Relaxed structures: Immm V3B4(001) on Fm-3m NbN(100)

1 cell of V3B4(001) on 1 of NbN(100), with [010] along [011]; the film is strained by +5.0% and +3.1% in the plane and −1.2% along its normal. The learned potential PET-MAD placed the film on the substrate, for up to three pairs of terminations. DFT then relaxed up to 6 Å on each side of the interface, with the rest of the substrate held and the rest of the film rigid, and the same atoms of each slab alone.

The interface (8 B, 6 N, 6 Nb and 6 V atoms), relaxed in r2SCAN+rVV10:
26
Lattice="3.1143 0 0 0 3.1143 0 0 0 38.4" pbc="T T F"
N 0.008 0.002 7.04
Nb 1.563 1.558 7.315
Nb 0.001 0.001 9.238
N 1.558 1.559 9.425
N 0 0 11.591
Nb 1.557 1.557 11.591
N 1.573 1.779 13.667
Nb 0.016 0.24 13.83
Nb 1.554 1.459 15.825
N 3.112 3.027 16.042
N 1.558 1.517 18.076
Nb 0.001 3.084 18.272
V 1.557 1.506 20.085
B 0 3.066 20.718
B 0 1.508 21.64
V 1.557 3.063 22.498
B 0 1.507 23.358
B 0 3.064 24.27
V 1.557 1.506 24.923
V 3.113 3.063 26.572
B 1.557 1.506 27.215
B 1.556 3.063 28.13
V 3.114 1.505 28.972
B 1.555 3.064 29.853
B 1.555 1.505 30.802
V 3.112 3.064 31.288

The strained slab of Immm V3B4(001) alone (8 B and 6 V atoms), relaxed in r2SCAN+rVV10:
14
Lattice="3.1143 0 0 0 3.1143 0 0 0 25.6" pbc="T T F"
V 1.561 1.557 7.22
B 0.004 3.114 7.775
B 0.004 1.557 8.672
V 1.561 3.113 9.574
B 0.004 1.556 10.418
B 0.004 3.114 11.334
V 1.561 1.557 11.974
V 0.003 3.113 13.623
B 1.561 1.556 14.267
B 1.56 3.113 15.182
V 0.003 1.555 16.024
B 1.559 0 16.905
B 1.559 1.555 17.854
V 0.002 3.114 18.34
